Relaxed crystal structures

Tl2HgF4 (Cmmm), relaxed in r2SCAN+rVV10:
{"group": "Cmmm", "cell": {"a": 8.061, "b": 10.59, "c": 3.687}, "sites": [["Tl", "4e", 0.25, 0.25, 0], ["Hg", "2c", 0.5, 0, 0.5], ["F", "4g", 0.3175, 0, 0], ["F", "4j", 0, 0.2873, 0.5]]}

Tl2HgSnTe4 (I-42m), relaxed in PBEsol:
{"group": "I-42m", "cell": {"a": 8.374, "c": 7.1}, "sites": [["Tl", "4c", 0, 0.5, 0], ["Hg", "2b", 0, 0, 0.5], ["Sn", "2a", 0, 0, 0], ["Te", "8i", 0.1866, 0.1866, 0.2424]]}

HgTlSi7As (P3m1), relaxed in r2SCAN+rVV10:
{"group": "P3m1", "cell": {"a": 3.781, "c": 18.526}, "sites": [["As", "1a", 0, 0, 0], ["Si", "1b", "1/3", "2/3", 0.0567], ["Si", "1b", "1/3", "2/3", 0.1827], ["Si", "1c", "2/3", "1/3", 0.2261], ["Si", "1c", "2/3", "1/3", 0.3533], ["Si", "1a", 0, 0, 0.3967], ["Si", "1a", 0, 0, 0.5238], ["Si", "1b", "1/3", "2/3", 0.5712], ["Tl", "1a", 0, 0, 0.6962], ["Hg", "1b", "1/3", "2/3", 0.8432]]}

HgTlSi5As3 (P3m1), relaxed in r2SCAN+rVV10:
{"group": "P3m1", "cell": {"a": 3.698, "c": 20.138}, "sites": [["As", "1a", 0, 0, 0], ["Si", "1b", "1/3", "2/3", 0.053], ["Si", "1b", "1/3", "2/3", 0.169], ["Si", "1c", "2/3", "1/3", 0.2139], ["Tl", "1b", "1/3", "2/3", 0.329], ["As", "1a", 0, 0, 0.4896], ["Si", "1b", "1/3", "2/3", 0.5428], ["Si", "1b", "1/3", "2/3", 0.6594], ["As", "1a", 0, 0, 0.7124], ["Hg", "1c", "2/3", "1/3", 0.856]]}

HgTlSi5As3 (P3m1), relaxed in r2SCAN+rVV10:
{"group": "P3m1", "cell": {"a": 7.401, "c": 21.192}, "sites": [["As", "1a", 0, 0, 0], ["As", "3d", 0.4986, 0.5014, -0.0025], ["Si", "1c", "2/3", "1/3", 0.0462], ["Si", "3d", 0.1674, 0.8326, 0.0493], ["Si", "1c", "2/3", "1/3", 0.1567], ["Si", "3d", 0.1681, 0.8319, 0.1595], ["Si", "1b", "1/3", "2/3", 0.2049], ["Si", "3d", 0.8323, 0.1677, 0.2005], ["Tl", "1c", "2/3", "1/3", 0.3108], ["Tl", "3d", 0.157, 0.843, 0.3104], ["Hg", "1b", "1/3", "2/3", 0.4121], ["As", "1a", 0, 0, 0.5169], ["As", "3d", 0.502, 0.498, 0.5198], ["Si", "1c", "2/3", "1/3", 0.573], ["Si", "3d", 0.1659, 0.8341, 0.5688], ["Si", "1c", "2/3", "1/3", 0.6839], ["Si", "3d", 0.1664, 0.8336, 0.6796], ["As", "1a", 0, 0, 0.7303], ["As", "3d", 0.4977, 0.5023, 0.7314], ["Hg", "3d", 0.8338, 0.1662, 0.8643]]}

HgTlSi5As3 (R3m), relaxed in r2SCAN+rVV10:
{"group": "R3m", "cell": {"a": 7.403, "c": 63.26}, "sites": [["As", "3a", 0, 0, 0], ["As", "9b", 0.4996, 0.5004, 0.0009], ["Si", "3a", 0, 0, 0.6843], ["Si", "9b", 0.1651, 0.8349, 0.0175], ["Si", "3a", 0, 0, 0.7214], ["Si", "9b", 0.1638, 0.8362, 0.0544], ["Si", "3a", 0, 0, 0.4002], ["Si", "9b", 0.8329, 0.1671, 0.0694], ["Tl", "3a", 0, 0, 0.7733], ["Tl", "9b", 0.1806, 0.8194, 0.1046], ["Hg", "3a", 0, 0, 0.1365], ["As", "3a", 0, 0, 0.5045], ["As", "9b", 0.8316, 0.1684, 0.172], ["Si", "3a", 0, 0, 0.8565], ["Si", "9b", 0.1673, 0.8327, 0.1885], ["Si", "3a", 0, 0, 0.8936], ["Si", "9b", 0.1668, 0.8332, 0.2256], ["As", "3a", 0, 0, 0.5758], ["As", "9b", 0.8354, 0.1646, 0.243], ["Hg", "9b", 0.4947, 0.5053, 0.2881]]}

HgTlSi7As (R3m), relaxed in r2SCAN+rVV10:
{"group": "R3m", "cell": {"a": 7.589, "c": 56.235}, "sites": [["As", "3a", 0, 0, 0], ["As", "9b", 0.5006, 0.4994, 0.0002], ["Si", "3a", 0, 0, 0.3519], ["Si", "9b", 0.8337, 0.1663, 0.0188], ["Si", "3a", 0, 0, 0.3935], ["Si", "9b", 0.8336, 0.1664, 0.0602], ["Si", "3a", 0, 0, 0.7409], ["Si", "9b", 0.1668, 0.8332, 0.0745], ["Si", "3a", 0, 0, 0.7827], ["Si", "9b", 0.1667, 0.8333, 0.1164], ["Si", "3a", 0, 0, 0.1306], ["Si", "9b", 0.5004, 0.4996, 0.1305], ["Si", "3a", 0, 0, 0.1726], ["Si", "9b", 0.5009, 0.4991, 0.1724], ["Si", "3a", 0, 0, 0.5205], ["Si", "9b", 0.833, 0.167, 0.1883], ["Tl", "3a", 0, 0, 0.2286], ["Tl", "9b", 0.4931, 0.5069, 0.2292], ["Hg", "3a", 0, 0, 0.9373], ["Hg", "9b", 0.8716, 0.1284, 0.2824]]}
